Relaxed structures: R-3m B13C2(01-12) on P63/mmc Ru(10-10)

3 cells of B13C2(01-12) on 8 of Ru(10-10), with [01-1-1] along [1-210]; the film is strained by +4.2% and +0.8% in the plane and −1.9% along its normal. The learned potential PET-MAD placed the film on the substrate, for up to three pairs of terminations. DFT then relaxed up to 6 Å on each side of the interface, with the rest of the substrate held and the rest of the film rigid, and the same atoms of each slab alone.

The strained slab of R-3m B13C2(01-12) alone (117 B and 18 C atoms), relaxed in r2SCAN+rVV10:
135
Lattice="5.3983 0 0 0 17.0677 0 0 0 24" pbc="T T F"
C 3.295 5.28 6.7
C 3.295 10.969 6.7
C 3.295 16.659 6.7
B 2.871 0.956 7.195
B 2.872 3.916 7.195
B 2.871 6.645 7.194
B 2.871 9.605 7.195
B 2.87 12.334 7.195
B 2.872 15.294 7.195
B 4.595 5.28 7.294
B 4.594 10.969 7.295
B 4.595 16.658 7.294
B 3.776 2.436 7.613
B 3.776 8.126 7.613
B 3.776 13.814 7.613
B 0.045 2.434 7.844
B 0.045 8.122 7.844
B 0.045 13.813 7.844
B 1.231 0.965 8.048
B 1.23 3.903 8.047
B 1.231 6.654 8.047
B 1.229 9.591 8.048
B 1.23 12.344 8.048
B 1.23 15.282 8.047
C 0.425 5.279 8.153
C 0.426 10.968 8.153
C 0.425 16.657 8.153
B 2.755 1.552 8.819
B 2.753 3.319 8.819
B 2.755 7.241 8.819
B 2.753 9.008 8.819
B 2.754 12.93 8.819
B 2.753 14.698 8.819
B 1.2 2.435 9.057
B 1.2 8.123 9.057
B 1.2 13.813 9.057
B 5.001 5.279 9.737
B 5.001 10.969 9.737
B 5.001 16.658 9.737
B 3.435 0.478 10.009
B 3.435 4.392 10.009
B 3.435 6.167 10.009
B 3.435 10.081 10.009
B 3.435 11.856 10.009
B 3.435 15.771 10.009
C 0.313 2.435 10.416
C 0.313 8.124 10.416
C 0.313 13.813 10.416
B 4.982 1.037 10.783
B 4.981 3.832 10.782
B 4.982 6.726 10.783
B 4.981 9.522 10.782
B 4.982 12.415 10.783
B 4.981 15.211 10.782
B 1.521 2.432 11.243
B 2.41 5.28 11.232
B 1.521 8.121 11.243
B 2.41 10.969 11.232
B 1.521 13.81 11.243
B 2.41 16.658 11.232
B 0.592 5.28 11.303
B 0.592 10.969 11.303
B 0.592 16.658 11.303
B 3.437 1.047 11.708
B 3.434 3.824 11.707
B 3.437 6.736 11.708
B 3.434 9.513 11.707
B 3.437 12.425 11.708
B 3.434 15.202 11.707
C 2.692 2.435 12.089
C 2.692 8.124 12.089
C 2.692 13.813 12.089
B 4.96 0.496 12.491
B 4.959 4.373 12.493
B 4.96 6.186 12.491
B 4.959 10.062 12.493
B 4.96 11.875 12.491
B 4.959 15.752 12.493
B 3.376 5.279 12.742
B 3.376 10.968 12.742
B 3.376 16.657 12.742
B 1.869 2.432 13.476
B 1.869 8.121 13.476
B 1.869 13.81 13.476
B 0.286 1.517 13.694
B 0.287 3.346 13.681
B 0.286 7.207 13.694
B 0.287 9.035 13.681
B 0.286 12.896 13.694
B 0.287 14.724 13.681
C 2.595 5.277 14.162
C 2.595 10.966 14.162
C 2.595 16.655 14.162
B 1.829 0.972 14.464
B 1.825 3.896 14.451
B 1.829 6.661 14.464
B 1.825 9.586 14.451
B 1.829 12.35 14.464
B 1.825 15.275 14.451
B 4.644 2.44 14.932
B 4.644 8.129 14.932
B 4.644 13.818 14.932
B 2.854 2.445 14.971
B 2.854 8.134 14.971
B 2.854 13.823 14.971
B 3.506 5.217 15.349
B 3.506 10.906 15.349
B 3.506 16.595 15.349
B 0.278 0.976 15.395
B 0.297 3.91 15.374
B 0.278 6.665 15.395
B 0.297 9.599 15.374
B 0.278 12.355 15.395
B 0.297 15.288 15.374
C 5.011 5.294 15.838
C 5.011 10.983 15.838
C 5.011 16.672 15.838
B 1.826 1.581 16.192
B 1.833 3.348 16.2
B 1.826 7.27 16.192
B 1.833 9.037 16.2
B 1.826 12.959 16.192
B 1.833 14.726 16.2
B 0.364 2.46 16.256
B 0.364 8.149 16.256
B 0.364 13.838 16.256
B 2.32 0.269 16.994
B 4.16 4.911 16.974
B 2.32 5.958 16.994
B 4.16 10.601 16.974
B 2.32 11.647 16.994
B 4.16 16.29 16.974
B 2.682 4.465 17.156
B 2.682 10.154 17.156
B 2.682 15.843 17.156
